Relaxed structures: Hf2CSb

Films of Hf2CSb with (11-20) faces were cut to different thicknesses. Each has the bulk's composition, and bare surfaces. Indices refer to the conventional cell of the ordered crystal (P63/mmc). The in-plane lattice was held at the bulk's, and all atoms relaxed.

The (11-20) surface of Hf2CSb (P63/mmc), 5.1 Å film, relaxed in r2SCAN:
24
Lattice="13.6672 0 0 0 5.9303 0 0 0 16.3755" pbc="T T F"
Sb 10.25 0.581 6.123
Sb 3.417 5.349 6.123
Hf 1.052 1.098 6.519
Hf 5.781 1.098 6.519
Hf 7.886 4.832 6.519
Hf 12.615 4.832 6.519
C 0 2.965 6.702
C 6.834 2.965 6.702
C 0 0 8.188
C 6.834 0 8.188
Sb 3.417 1.845 8.188
Hf 8.182 1.994 8.188
Hf 12.319 1.994 8.188
Hf 1.348 3.936 8.188
Hf 5.486 3.936 8.188
Sb 10.25 4.085 8.188
C 0 2.965 9.674
C 6.834 2.965 9.674
Hf 1.052 1.098 9.857
Hf 5.781 1.098 9.857
Hf 7.886 4.832 9.857
Hf 12.615 4.832 9.857
Sb 10.25 0.581 10.253
Sb 3.417 5.349 10.253

The (11-20) surface of Hf2CSb (P63/mmc), 5.1 Å film, relaxed in PBEsol:
24
Lattice="13.7174 0 0 0 5.8464 0 0 0 16.3755" pbc="T T F"
Sb 10.288 0.598 6.198
Sb 3.429 5.248 6.198
Hf 1.062 1.077 6.542
Hf 5.797 1.077 6.542
Hf 7.921 4.77 6.542
Hf 12.655 4.77 6.542
C 0 2.923 6.696
C 6.859 2.923 6.696
C 0 0 8.188
C 6.859 0 8.188
Sb 3.429 1.821 8.188
Hf 8.194 1.952 8.188
Hf 12.382 1.952 8.188
Hf 1.336 3.894 8.188
Hf 5.523 3.894 8.188
Sb 10.288 4.026 8.188
C 0 2.923 9.68
C 6.859 2.923 9.68
Hf 1.062 1.077 9.833
Hf 5.797 1.077 9.833
Hf 7.921 4.77 9.833
Hf 12.655 4.77 9.833
Sb 10.288 0.598 10.177
Sb 3.429 5.248 10.177

The (11-20) surface of Hf2CSb (P63/mmc), 6.8 Å film, relaxed in r2SCAN:
32
Lattice="13.6672 0 0 0 5.9303 0 0 0 18.0632" pbc="T T F"
Sb 10.25 0.638 6.194
Sb 3.417 5.293 6.194
Hf 1.067 1.084 6.526
Hf 5.767 1.084 6.526
Hf 7.9 4.846 6.526
Hf 12.6 4.846 6.526
C 0 2.965 6.692
C 6.834 2.965 6.692
Sb 3.417 1.916 8.014
Sb 10.25 4.014 8.014
C 0 0 8.167
C 6.834 0 8.167
Hf 8.104 1.959 8.153
Hf 12.397 1.959 8.153
Hf 1.27 3.972 8.153
Hf 5.563 3.972 8.153
Hf 1.27 1.007 9.91
Hf 5.563 1.007 9.91
C 0 2.965 9.896
C 6.834 2.965 9.896
Hf 8.104 4.924 9.91
Hf 12.397 4.924 9.91
Sb 10.25 1.049 10.05
Sb 3.417 4.881 10.05
C 0 0 11.371
C 6.834 0 11.371
Hf 7.9 1.881 11.537
Hf 12.6 1.881 11.537
Hf 1.067 4.049 11.537
Hf 5.767 4.049 11.537
Sb 3.417 2.328 11.869
Sb 10.25 3.603 11.869

The (11-20) surface of Hf2CSb (P63/mmc), 6.8 Å film, relaxed in PBEsol:
32
Lattice="13.7174 0 0 0 5.8464 0 0 0 18.0632" pbc="T T F"
Sb 10.288 0.663 6.273
Sb 3.429 5.183 6.273
Hf 1.086 1.07 6.57
Hf 5.773 1.07 6.57
Hf 7.944 4.776 6.57
Hf 12.632 4.776 6.57
C 0 2.923 6.69
C 6.859 2.923 6.69
Sb 3.429 1.902 8.042
Sb 10.288 3.944 8.042
C 0 0 8.179
C 6.859 0 8.179
Hf 8.119 1.928 8.172
Hf 12.457 1.928 8.172
Hf 1.261 3.918 8.172
Hf 5.598 3.918 8.172
Hf 1.261 0.995 9.891
Hf 5.598 0.995 9.891
C 0 2.923 9.884
C 6.859 2.923 9.884
Hf 8.119 4.852 9.891
Hf 12.457 4.852 9.891
Sb 10.288 1.021 10.021
Sb 3.429 4.826 10.021
C 0 0 11.373
C 6.859 0 11.373
Hf 7.944 1.853 11.494
Hf 12.632 1.853 11.494
Hf 1.086 3.993 11.494
Hf 5.773 3.993 11.494
Sb 3.429 2.26 11.79
Sb 10.288 3.587 11.79

The (11-20) surface of Hf2CSb (P63/mmc), 8.4 Å film, relaxed in r2SCAN:
40
Lattice="13.6672 0 0 0 5.9303 0 0 0 19.751" pbc="T T F"
Sb 10.25 0.564 6.084
Sb 3.417 5.366 6.084
Hf 1.069 1.09 6.508
Hf 5.765 1.09 6.508
Hf 7.902 4.84 6.508
Hf 12.598 4.84 6.508
C 0 2.965 6.678
C 6.834 2.965 6.678
Sb 3.417 1.921 8.02
Sb 10.25 4.01 8.02
C 0 0 8.137
C 6.834 0 8.137
Hf 8.111 1.973 8.153
Hf 12.39 1.973 8.153
Hf 1.277 3.957 8.153
Hf 5.557 3.957 8.153
Hf 1.182 1.004 9.875
Hf 5.651 1.004 9.875
Sb 10.25 1.008 9.875
C 0 2.965 9.875
C 6.834 2.965 9.875
Sb 3.417 4.922 9.875
Hf 8.016 4.927 9.875
Hf 12.485 4.927 9.875
C 0 0 11.614
C 6.834 0 11.614
Hf 8.111 1.973 11.598
Hf 12.39 1.973 11.598
Hf 1.277 3.957 11.598
Hf 5.557 3.957 11.598
Sb 3.417 1.921 11.731
Sb 10.25 4.01 11.731
C 0 2.965 13.073
C 6.834 2.965 13.073
Hf 1.069 1.09 13.243
Hf 5.765 1.09 13.243
Hf 7.902 4.84 13.243
Hf 12.598 4.84 13.243
Sb 10.25 0.564 13.667
Sb 3.417 5.366 13.667

The (11-20) surface of Hf2CSb (P63/mmc), 8.4 Å film, relaxed in PBEsol:
40
Lattice="13.7174 0 0 0 5.8464 0 0 0 19.751" pbc="T T F"
Sb 10.288 0.603 6.178
Sb 3.429 5.243 6.178
Hf 1.085 1.067 6.557
Hf 5.774 1.067 6.557
Hf 7.943 4.779 6.557
Hf 12.633 4.779 6.557
C 0 2.923 6.694
C 6.859 2.923 6.694
Sb 3.429 1.903 8.048
Sb 10.288 3.944 8.048
C 0 0 8.166
C 6.859 0 8.166
Hf 8.132 1.939 8.172
Hf 12.445 1.939 8.172
Hf 1.273 3.907 8.172
Hf 5.586 3.907 8.172
Hf 1.184 0.993 9.875
Hf 5.674 0.993 9.875
Sb 10.288 0.99 9.875
C 0 2.923 9.875
C 6.859 2.923 9.875
Sb 3.429 4.857 9.875
Hf 8.043 4.853 9.875
Hf 12.533 4.853 9.875
C 0 0 11.584
C 6.859 0 11.584
Hf 8.132 1.939 11.579
Hf 12.445 1.939 11.579
Hf 1.273 3.907 11.579
Hf 5.586 3.907 11.579
Sb 3.429 1.903 11.703
Sb 10.288 3.944 11.703
C 0 2.923 13.057
C 6.859 2.923 13.057
Hf 1.085 1.067 13.194
Hf 5.774 1.067 13.194
Hf 7.943 4.779 13.194
Hf 12.633 4.779 13.194
Sb 10.288 0.603 13.573
Sb 3.429 5.243 13.573
